Relaxed structures from a DFT study of an O vacancy holding one H in amorphous Ga-Zn oxide (Ga:Zn = 5:1)

They can include metastable forms and reference structures, such as a clean host or a free molecule. Learned potentials proposed many of the starting structures, and made any amorphous part.

A periodic cell (Ga60HO101Zn12, charge +1), relaxed in HSE06:
174
Lattice="12.8269 0 0 0 12.8269 0 0 0 12.8269" pbc="T T T"
O 5.381 6.037 0.167
O 2.444 8.662 0.166
Ga 8.485 11.962 0.2
Ga 5.141 12.708 0.184
Ga 1.566 4.101 0.328
Ga 8.489 9.065 0.326
O 8.07 5.22 0.362
O 10.323 8.958 0.532
Ga 3.819 9.797 0.686
O 0.046 10.489 0.69
O 6.647 2.772 0.754
Ga 6.309 4.594 0.827
Ga 1.292 11.865 0.887
O 12.454 4.978 1.025
O 12.744 7.747 1.047
O 11.262 0.953 1.127
Ga 11.043 10.638 1.095
Ga 0.327 1.708 1.345
Ga 5.773 7.71 1.284
O 4.045 0.742 1.375
Ga 3.657 2.48 1.41
O 2.191 5.539 1.416
O 6.58 12.431 1.388
Ga 1.197 9.095 1.48
O 2.434 10.697 1.73
O 7.494 8.341 1.762
O 9.238 11.124 1.764
O 1.893 2.868 1.898
Ga 8.752 4.898 2.04
Ga 0.619 6.359 2.033
Zn 7.106 1.416 2.085
O 4.969 9.525 2.159
O 4.652 3.887 2.278
O 0.983 0.143 2.414
O 9.778 3.445 2.54
Ga 11.457 4.43 2.487
Ga 3.608 5.5 2.54
Ga 10.573 1.727 2.648
O 7.015 4.96 2.62
O 10.117 5.976 2.555
O 4.774 6.87 2.585
O 12.228 2.738 2.707
Zn 5.718 11.274 2.815
O 1.594 7.832 2.946
O 11.673 10.791 3.022
O 8.866 0.92 3.129
Ga 8.953 11.916 3.358
Ga 7.807 8.957 3.509
O 12.459 5.641 3.592
Ga 12.645 12.222 3.649
Zn 2.738 12.765 3.643
O 6.801 2.315 3.799
Ga 5.982 3.941 3.755
Zn 4.602 8.399 3.766
Zn 1.844 3.328 3.946
O 9.544 8.526 3.892
O 7.421 10.85 3.863
O 11.404 0.688 4.021
Ga 10.704 6.957 3.977
O 4.391 11.809 4.117
O 3.01 5.012 4.222
O 11.998 8.248 4.232
O 2.883 1.741 4.41
Ga 10.895 9.776 4.419
O 6.446 8.304 4.519
Ga 0.907 7.761 4.652
Ga 8.357 1.949 4.831
O 9.752 11.269 4.864
O 1.125 12.082 4.919
O 0.284 3.392 5.15
Ga 11.921 2.012 5.224
O 5.697 4.865 5.331
O 3.696 7.631 5.257
O 10.125 2.647 5.375
Ga 3.997 5.756 5.607
Ga 12.424 5.064 5.667
O 10.697 6.042 5.652
O 8.239 0.326 5.82
O 1.434 9.149 5.776
Ga 8.029 11.166 5.822
O 0.877 6.372 5.906
Ga 4.827 11.815 5.875
Ga 3.435 1.807 6.13
O 7.579 2.892 6.307
Ga 6.922 8.058 6.263
O 8.308 9.293 6.268
O 11.347 9.867 6.301
O 4.898 0.744 6.474
O 7.756 6.446 6.547
Ga 3.166 8.929 6.474
O 12.045 0.737 6.598
Ga 0.822 12.647 6.625
O 6.409 11.261 6.732
Zn 10.174 0.119 6.761
O 3.481 3.453 6.819
Ga 7.133 4.632 6.77
O 3.979 10.498 6.838
Zn 6.728 1.189 6.891
Ga 0.175 9.622 7.042
Ga 10.057 3.287 7.142
Ga 9.558 6.363 7.136
O 2.142 0.956 7.25
O 11.795 4.049 7.302
Ga 9.825 9.507 7.285
O 4.118 5.989 7.453
O 5.659 8.433 7.513
O 9.282 11.304 7.573
O 9.033 4.676 7.685
Zn 1.434 6.909 7.696
O 0.845 11.184 7.744
O 9.851 1.698 8.039
O 10.033 7.905 8.141
O 2.87 8.152 8.102
Ga 4.251 4.308 8.163
O 0.086 8.286 8.243
Ga 5.494 10.23 8.204
O 6.131 4.269 8.333
O 7.138 0.473 8.715
Ga 4.513 7.497 8.701
O 1.069 5.41 8.833
Ga 12.705 3.996 8.925
Ga 8.036 11.594 8.927
Ga 2.202 1.427 9.019
O 4.613 11.605 9.25
H 11.241 6.085 9.312
O 7.103 10.149 9.272
Ga 8.734 1.286 9.374
Ga 11.697 7.545 9.359
Ga 0.788 11.266 9.626
Zn 5.358 0.448 9.703
O 3.892 1.763 9.7
O 0.94 2.627 9.667
O 11.861 10.942 9.841
O 3.533 4.405 9.869
O 4.805 9.084 9.935
O 1.3 0.164 10.026
Ga 6.563 4.957 10.01
O 5.51 6.515 10.032
O 9.164 12.454 10.1
O 11.472 4.095 10.242
O 8.29 5.39 10.343
Ga 2.076 5.457 10.35
O 8.268 2.553 10.517
Zn 9.603 3.963 10.545
O 2.023 10.224 10.484
Ga 3.815 10.562 10.518
O 2.922 7.027 10.79
Ga 10.852 12.033 10.79
Ga 4.184 3.077 10.986
O 12.413 8.136 10.99
Zn 6.659 9.264 10.987
O 11.379 0.989 11.057
Ga 0.381 1.435 11.183
O 5.929 3.658 11.2
Zn 1.541 8.457 11.249
O 5.831 0.834 11.585
Ga 4.592 7.035 11.588
O 0.945 5.103 11.697
O 8.015 7.939 11.776
Ga 7.135 2.135 11.925
Ga 8.761 6.292 11.864
Ga 11.849 4.487 12.072
O 10.603 6.213 12.077
O 4.268 11.189 12.288
O 10.266 3.461 12.436
O 7.627 10.493 12.354
Ga 10.355 1.65 12.504
O 0.21 2.812 12.536
Ga 11.499 7.742 12.55
O 5.171 8.539 12.534
O 10.313 11.574 12.451
O 3.281 3.267 12.558
O 1.079 0.522 12.726
O 8.584 0.971 12.729

A periodic cell (Ga60HO101Zn12, charge +1), relaxed in r2SCAN:
174
Lattice="12.8269 0 0 0 12.8269 0 0 0 12.8269" pbc="T T T"
O 5.285 6.047 0.182
O 2.435 8.658 0.163
Ga 8.607 11.963 0.182
Ga 5.112 12.75 0.246
Ga 1.531 4.01 0.31
O 8.015 5.214 0.298
Ga 8.414 9.047 0.387
Ga 1.039 11.698 0.612
O 10.224 8.858 0.718
Ga 3.766 9.855 0.698
O 6.682 2.783 0.772
Ga 6.256 4.592 0.769
O 12.755 10.213 0.766
O 11.183 1.117 0.985
O 12.514 4.785 0.996
O 12.753 7.582 1.036
O 2.206 5.5 1.346
Ga 5.7 7.706 1.297
Ga 10.972 10.496 1.301
O 6.513 12.45 1.448
O 3.921 0.704 1.481
Ga 0.173 1.783 1.451
Ga 3.589 2.476 1.514
Ga 1.175 8.97 1.505
O 2.342 10.788 1.607
O 7.419 8.309 1.805
O 9.204 11.144 1.838
O 0.784 0.109 2.027
O 1.824 2.871 2.02
Ga 8.697 4.858 1.973
Ga 0.622 6.222 2.039
Zn 7.043 1.409 2.108
O 4.907 9.529 2.178
O 4.607 3.888 2.305
Ga 11.365 4.377 2.413
O 10.118 5.932 2.418
O 9.664 3.396 2.545
Ga 3.575 5.515 2.532
Ga 10.39 1.645 2.555
O 6.966 4.986 2.589
O 4.746 6.876 2.644
Zn 5.762 11.233 2.833
O 12.085 2.687 2.86
O 1.596 7.752 2.958
O 8.754 0.86 3.142
O 11.682 10.651 3.11
O 12.454 5.54 3.545
Ga 8.864 11.863 3.468
Ga 12.661 12.165 3.472
Zn 2.933 12.809 3.456
Ga 7.776 8.888 3.556
Ga 5.944 3.937 3.717
O 11.317 0.536 3.835
O 6.757 2.318 3.814
Zn 4.648 8.443 3.809
Ga 10.663 6.865 3.916
O 9.505 8.43 3.935
O 7.389 10.742 3.917
Zn 1.898 3.336 4.006
O 4.447 11.772 4.143
O 2.95 5.067 4.24
O 11.957 8.146 4.238
O 3.096 1.807 4.346
Ga 10.853 9.669 4.543
O 6.468 8.203 4.623
O 1.236 12.216 4.643
Ga 0.877 7.724 4.661
Ga 8.296 1.9 4.848
Ga 11.915 1.965 4.937
O 9.737 11.183 4.924
O 0.347 3.31 5.167
O 10.118 2.548 5.311
O 5.552 4.746 5.349
O 3.682 7.688 5.26
O 10.614 5.761 5.457
Ga 12.425 4.992 5.6
Ga 3.968 5.861 5.573
O 1.409 9.16 5.75
O 8.275 0.273 5.829
Ga 4.916 11.781 5.899
O 0.796 6.377 5.954
Ga 3.543 1.702 6.099
Ga 8.169 11.025 6.05
O 12.071 0.697 6.365
O 7.563 2.822 6.355
Ga 7.024 7.933 6.355
O 11.302 9.732 6.383
Ga 0.868 12.657 6.403
O 5.051 0.724 6.483
O 7.736 6.211 6.523
Ga 3.138 8.973 6.487
O 8.412 9.149 6.515
Zn 10.221 0.057 6.684
Ga 6.956 4.507 6.731
O 6.472 11.195 6.778
O 4.02 10.492 6.878
Ga 9.584 6.067 7.017
Ga 0.164 9.626 7.034
O 2.257 0.761 7.104
Zn 6.887 1.047 7.069
Ga 10.154 3.118 7.082
O 11.8 4.058 7.253
O 3.223 3.035 7.361
O 4.046 5.903 7.422
O 5.719 8.364 7.562
O 0.799 11.258 7.634
O 9.342 11.307 7.632
Ga 9.917 9.239 7.659
O 9.132 4.441 7.828
Zn 1.249 7.005 7.781
O 9.979 1.575 8.05
O 10.183 7.399 8.032
O 2.847 8.127 8.081
Ga 4.16 4.283 8.248
Ga 5.608 10.204 8.244
O 6.049 4.23 8.358
O 0.162 8.507 8.455
Ga 2.368 1.734 8.733
Ga 4.481 7.5 8.686
O 1.066 5.444 8.829
O 7.336 0.441 8.911
Ga 12.671 4.066 8.886
H 11.514 11.354 9.011
Ga 8.261 11.534 9.137
O 4.742 11.63 9.259
O 7.196 10.132 9.351
Ga 9.04 1.2 9.548
O 0.918 2.693 9.532
Ga 11.454 8.69 9.516
Ga 1.108 11.483 9.477
Zn 5.456 0.482 9.744
O 4.003 1.805 9.719
O 1.588 0.363 9.82
Zn 9.504 4.198 9.809
O 12.058 11.255 9.806
O 4.82 9.095 9.927
O 3.521 4.421 9.993
Ga 6.477 5.006 10.007
O 5.401 6.523 10.044
O 11.367 4.323 10.137
O 8.191 5.518 10.257
O 9.453 12.364 10.266
Ga 2.023 5.46 10.372
O 2.103 10.301 10.43
Ga 3.913 10.616 10.524
O 8.558 2.577 10.628
O 2.82 7.055 10.82
O 11.336 1.246 10.926
Ga 0.451 1.41 10.982
Zn 6.664 9.243 11.016
Ga 4.234 3.04 11.062
O 12.386 8.367 11.102
O 5.993 3.686 11.238
Zn 1.528 8.551 11.219
Ga 11.285 12.214 11.234
O 0.846 4.941 11.646
Ga 4.498 7.069 11.61
O 5.8 0.924 11.663
Ga 8.739 6.285 11.824
O 7.965 7.931 11.822
Ga 7.204 2.175 11.92
O 0.322 12.466 11.949
Ga 11.711 4.753 11.966
O 10.593 6.343 12.01
O 4.283 11.233 12.301
Ga 10.284 1.916 12.368
O 7.648 10.521 12.399
O 5.141 8.565 12.537
O 0.652 2.37 12.574
O 3.341 3.258 12.644
O 10.383 3.669 12.634
Ga 11.47 7.845 12.614
O 10.415 11.448 12.583
O 8.615 0.982 12.725

A periodic cell (Ga60HO101Zn12, charge +1), relaxed in HSE06:
174
Lattice="12.8269 0 0 0 12.8269 0 0 0 12.8269" pbc="T T T"
O 5.296 6.042 0.174
O 2.43 8.668 0.16
Ga 8.635 11.963 0.159
Ga 5.107 12.75 0.244
Ga 1.52 4.009 0.316
O 8.027 5.236 0.313
Ga 8.415 9.051 0.383
Ga 1.033 11.699 0.626
O 10.225 8.867 0.706
Ga 3.759 9.858 0.695
O 6.693 2.795 0.76
Ga 6.277 4.602 0.767
O 12.752 10.217 0.786
O 11.177 1.127 0.996
O 12.505 4.788 0.993
O 12.757 7.585 1.024
Ga 5.696 7.713 1.286
Ga 10.97 10.496 1.304
O 2.194 5.492 1.362
O 3.917 0.718 1.458
Ga 0.169 1.782 1.458
Ga 3.581 2.481 1.498
Ga 1.177 8.973 1.502
O 6.485 12.46 1.46
O 2.335 10.783 1.6
O 7.412 8.321 1.796
O 9.211 11.16 1.825
O 0.766 0.106 2.032
O 1.825 2.868 2.022
Ga 8.701 4.861 1.981
Ga 0.614 6.23 2.035
Zn 7.045 1.413 2.102
O 4.899 9.524 2.168
O 4.602 3.879 2.309
Ga 11.37 4.383 2.418
O 10.114 5.929 2.443
O 9.674 3.401 2.533
Ga 3.576 5.505 2.527
Ga 10.393 1.652 2.565
O 6.969 4.975 2.586
O 4.743 6.87 2.623
Zn 5.75 11.229 2.831
O 12.084 2.694 2.856
O 1.574 7.761 2.958
O 8.759 0.862 3.147
O 11.667 10.664 3.117
O 12.452 5.55 3.539
Ga 7.778 8.89 3.548
Ga 8.85 11.862 3.455
Ga 12.652 12.171 3.479
Zn 2.93 12.813 3.506
Ga 5.943 3.932 3.709
O 11.325 0.554 3.843
O 6.768 2.324 3.81
Zn 4.667 8.423 3.803
Ga 10.661 6.867 3.927
O 9.502 8.43 3.934
O 7.385 10.736 3.891
Zn 1.904 3.336 4.011
O 2.964 5.065 4.238
O 11.948 8.151 4.243
O 4.444 11.768 4.155
O 3.086 1.803 4.38
Ga 10.842 9.673 4.539
O 6.485 8.197 4.621
Ga 0.864 7.729 4.66
O 1.218 12.218 4.656
Ga 8.294 1.903 4.852
Ga 11.909 1.973 4.948
O 9.717 11.179 4.909
O 0.334 3.32 5.155
O 10.113 2.553 5.319
O 5.559 4.753 5.334
O 3.697 7.689 5.261
O 10.621 5.764 5.466
Ga 12.425 4.996 5.604
Ga 3.976 5.864 5.564
O 8.274 0.28 5.83
O 1.413 9.149 5.759
O 0.792 6.379 5.945
Ga 4.919 11.77 5.905
Ga 3.539 1.691 6.126
Ga 8.18 11.03 6.056
O 7.552 2.829 6.35
O 12.067 0.707 6.369
Ga 7.039 7.932 6.352
O 11.302 9.741 6.372
Ga 0.857 12.665 6.414
O 5.044 0.709 6.49
O 7.74 6.206 6.523
Ga 3.14 8.963 6.489
O 8.417 9.153 6.516
Zn 10.213 0.077 6.701
Ga 6.943 4.51 6.719
O 6.479 11.186 6.766
O 4.035 10.473 6.877
Ga 9.584 6.06 7.022
Ga 0.161 9.63 7.028
O 2.241 0.767 7.122
Zn 6.884 1.049 7.065
Ga 10.165 3.122 7.089
O 11.812 4.048 7.254
O 3.236 3.021 7.383
O 4.052 5.896 7.407
O 5.74 8.359 7.563
O 0.786 11.26 7.635
O 9.344 11.317 7.626
Ga 9.925 9.238 7.65
O 9.146 4.439 7.831
Zn 1.255 6.996 7.776
O 10.179 7.398 8.024
O 9.973 1.587 8.061
O 2.864 8.107 8.076
Ga 4.157 4.29 8.248
Ga 5.621 10.2 8.24
O 6.044 4.242 8.349
O 0.163 8.498 8.436
Ga 4.5 7.5 8.677
Ga 2.361 1.736 8.751
O 1.064 5.445 8.84
O 7.335 0.436 8.907
Ga 12.672 4.068 8.893
H 11.513 11.323 9.031
Ga 8.268 11.537 9.131
O 7.206 10.137 9.342
O 4.754 11.617 9.261
Ga 9.026 1.197 9.548
O 0.912 2.692 9.539
Ga 11.462 8.677 9.501
Ga 1.11 11.485 9.475
O 3.985 1.793 9.747
O 1.568 0.364 9.823
Zn 5.447 0.473 9.756
Zn 9.5 4.191 9.819
O 12.067 11.253 9.816
O 4.835 9.089 9.922
O 3.513 4.42 9.986
Ga 6.475 5 10.003
O 5.391 6.511 10.038
O 11.367 4.34 10.132
O 8.183 5.508 10.272
O 9.456 12.366 10.26
Ga 2.019 5.457 10.381
O 2.115 10.301 10.411
Ga 3.923 10.603 10.521
O 8.538 2.57 10.617
O 2.815 7.042 10.845
O 11.342 1.241 10.941
Ga 0.45 1.411 10.992
Zn 6.685 9.239 11.002
Ga 4.224 3.051 11.061
O 12.38 8.368 11.094
O 5.984 3.677 11.221
Zn 1.531 8.556 11.216
Ga 11.304 12.216 11.236
O 0.842 4.931 11.649
Ga 4.5 7.062 11.606
O 5.811 0.913 11.666
Ga 8.743 6.288 11.824
O 7.979 7.936 11.818
Ga 7.2 2.171 11.914
Ga 11.707 4.756 11.962
O 10.594 6.348 12.011
O 0.332 12.465 11.958
O 4.285 11.225 12.297
Ga 10.288 1.912 12.376
O 7.666 10.526 12.394
O 5.133 8.556 12.531
O 0.652 2.365 12.584
O 3.33 3.268 12.639
O 10.378 3.666 12.603
Ga 11.471 7.849 12.609
O 10.432 11.451 12.58
O 8.62 0.978 12.714
